Relaxed surfaces of Fe2B2Ge (Cmmm)

Miller indices refer to the conventional cell with roughly a = 2.9 Å, b = 11.1 Å, c = 2.9 Å. A slab's termination, or an adsorbate's site, needn't be the most stable one. Unless it was free, the lattice is the bulk crystal's, which may come from another functional.

A (010) slab (8 B, 8 Fe and 4 Ge atoms, net moment 13.7 μB), relaxed in r2SCAN:
20
Lattice="2.9325 0 0 0 5.9433 0 0 0 24.8484" pbc="T T F"
Ge 0 0 7.07
Fe 1.466 1.487 8.688
Fe 1.466 4.456 8.688
B 0 2.972 9.194
B 0 0 9.316
B 0 1.505 10.189
B 0 4.439 10.189
Fe 1.466 0 10.908
Fe 1.466 2.972 10.868
Ge 0 1.488 12.424
Ge 0 4.455 12.424
Fe 1.466 0 13.94
Fe 1.466 2.972 13.981
B 0 1.505 14.659
B 0 4.439 14.659
B 0 0 15.532
B 0 2.972 15.654
Fe 1.466 1.487 16.16
Fe 1.466 4.456 16.16
Ge 0 0 17.778

A (010) slab (4 B, 4 Fe and 2 Ge atoms, net moment 6.7 μB), relaxed in r2SCAN with the first 3 atoms held:
10
Lattice="2.9325 0 0 0 2.9717 0 0 0 23.3004" pbc="T T F"
Ge 0 0 10.876
Fe 1.466 1.486 12.424
B 0 0 13.111
Fe 1.466 0 7.218
B 0 1.486 7.692
B 0 0 8.648
Fe 1.466 1.486 9.401
B 0 1.486 14.031
Fe 1.466 0 14.635
Ge 0 1.486 16.394

A (061) slab (28 B, 28 Fe and 14 Ge atoms, net moment 48.4 μB), relaxed in r2SCAN:
70
Lattice="5.9433 0 0 1.4858 10.2986 0 0 0 24.812" pbc="T T F"
Ge 5.942 0.229 7.06
B 2.968 3.607 7.6
B 5.942 3.631 7.639
B 1.489 4.261 7.616
B 4.449 4.252 7.752
Fe 1.474 2.179 7.891
Fe 4.462 2.165 7.889
Fe 2.956 5.68 8.176
Fe 5.952 5.691 8.176
Ge 4.454 7.844 8.332
Ge 1.485 7.838 8.357
B 2.971 1.159 8.966
B 5.942 1.178 9.059
Fe 2.962 9.876 9.132
Fe 5.952 9.872 9.132
B 1.501 1.609 9.842
B 4.441 1.598 9.844
Fe 2.979 3.203 9.802
Fe 5.934 3.223 9.824
Ge 1.482 5.232 10.115
Ge 4.457 5.246 10.096
B 1.485 8.886 10.405
B 4.456 8.873 10.388
Fe 2.976 7.292 10.63
Fe 5.937 7.296 10.63
Fe 2.969 0.64 11.09
Fe 5.944 0.648 11.125
B 2.973 9.338 11.186
B 5.94 9.339 11.186
Ge 1.49 2.819 11.722
Ge 4.453 2.815 11.726
B 1.486 6.423 12.021
B 4.458 6.426 12.023
Fe 2.974 4.875 12.305
Fe 5.942 4.884 12.308
Fe 1.487 8.476 12.504
Fe 4.456 8.485 12.507
B 2.972 6.935 12.789
B 5.944 6.938 12.791
Ge 1.49 0.248 13.086
Ge 4.453 0.243 13.09
B 1.489 4.021 13.626
B 4.456 4.023 13.626
Fe 2.975 2.423 13.722
Fe 5.943 2.414 13.687
Fe 1.492 6.065 14.182
Fe 4.453 6.069 14.182
B 2.973 4.488 14.424
B 5.944 4.474 14.407
Ge 2.972 8.115 14.716
Ge 5.947 8.129 14.697
B 1.503 1.464 14.968
B 4.443 1.453 14.97
Fe 1.496 10.138 14.988
Fe 4.45 10.158 15.01
Fe 1.477 3.489 15.68
Fe 4.467 3.485 15.68
B 2.973 1.903 15.846
B 5.944 1.885 15.753
Ge 2.975 5.517 16.48
Ge 5.945 5.523 16.455
Fe 1.477 7.67 16.636
Fe 4.473 7.681 16.636
Fe 1.481 0.898 16.923
Fe 4.469 0.883 16.921
B 2.98 9.109 17.06
B 5.941 9.1 17.196
B 1.487 9.73 17.173
B 4.461 9.754 17.212
Ge 5.944 2.834 17.752

A (041) slab (12 B, 12 Fe and 6 Ge atoms, net moment 20.5 μB), relaxed in r2SCAN:
30
Lattice="2.9717 0 0 1.4858 7.9413 0 0 0 24.6792" pbc="T T F"
B 1.487 2.136 7.145
B 2.972 1.502 7.189
Ge 1.486 5.798 7.286
Fe 2.972 3.617 7.428
Fe 1.486 0.067 7.657
B 1.486 7.263 9.055
Ge 1.486 3.547 9.348
Fe 2.972 1.46 9.405
Fe 2.972 5.755 9.54
B 2.972 7.881 9.745
B 1.486 5.08 10.988
Fe 1.486 7.214 11.233
Ge 1.486 1.46 11.371
Fe 2.972 3.582 11.536
B 2.972 5.686 11.669
B 1.486 2.978 13.011
Fe 1.486 5.082 13.144
Ge 2.972 7.204 13.308
Fe 2.971 1.45 13.446
B 2.971 3.584 13.691
B 1.485 0.783 14.934
Fe 1.486 2.908 15.139
Ge 2.971 5.117 15.331
Fe 1.486 7.204 15.275
B 2.971 1.401 15.625
Fe 1.485 0.655 17.022
Fe 1.485 5.047 17.251
Ge 2.971 2.866 17.393
B 2.971 6.528 17.534
B 1.485 7.162 17.491

A (131) slab (24 B, 24 Fe and 12 Ge atoms, net moment 32.5 μB), relaxed in r2SCAN:
60
Lattice="6.2829 0 0 -1.3319 8.243 0 0 0 24.951" pbc="T T F"
Ge -1.26 8.183 7.042
Ge 5.025 2.262 7.74
Ge 4.479 5.573 7.786
B 3.036 1.588 7.917
B 2.378 5.657 7.907
Fe 1.052 2.176 8.068
Fe 0.403 6.348 8.102
B 2.003 0.268 8.166
B 1.266 4.401 8.204
Fe 2.664 7.735 8.192
Fe 3.161 3.631 8.279
B 1.603 3.417 9.634
Fe -0.372 4.135 9.634
B 0.991 7.561 9.639
Fe 0.294 0.009 9.676
Fe 2.541 1.422 10.048
B 0.448 2.167 10.03
Fe 1.885 5.536 10.024
B -0.179 6.282 10.016
Ge 3.621 3.728 10.597
Ge 2.959 7.9 10.631
B 0.913 1.172 11.373
B 0.238 5.278 11.354
Fe 5.206 1.885 11.491
Fe 4.534 5.993 11.466
Fe 1.164 3.317 11.722
Fe 0.502 7.423 11.744
B 5.434 4.026 11.79
B 4.779 8.16 11.803
Ge 2.845 1.474 12.479
Ge 2.175 5.596 12.472
B -1.091 7.153 13.148
B -0.415 3.044 13.161
Fe 3.856 3.753 13.229
Fe 3.186 7.891 13.207
Fe 0.485 1.077 13.485
Fe -0.186 5.186 13.46
B 4.781 1.792 13.597
B 4.107 5.899 13.578
Ge 0.729 7.414 14.32
Ge 1.398 3.342 14.354
B 5.198 0.788 14.935
Fe 3.135 1.535 14.927
B 4.572 4.904 14.921
Fe 2.479 5.649 14.903
Fe 5.392 2.935 15.317
B 3.417 3.653 15.317
Fe 4.726 7.062 15.275
B 2.697 7.753 15.312
B 3.753 2.669 16.747
Fe 1.859 3.44 16.672
Fe 4.617 0.722 16.849
B 3.016 6.803 16.785
Fe 1.024 7.579 16.759
Fe 3.967 4.894 16.883
B 2.642 1.413 17.044
B 1.984 5.483 17.034
Ge 0.541 1.497 17.165
Ge -0.005 4.808 17.211
Ge 4.948 7.131 17.909
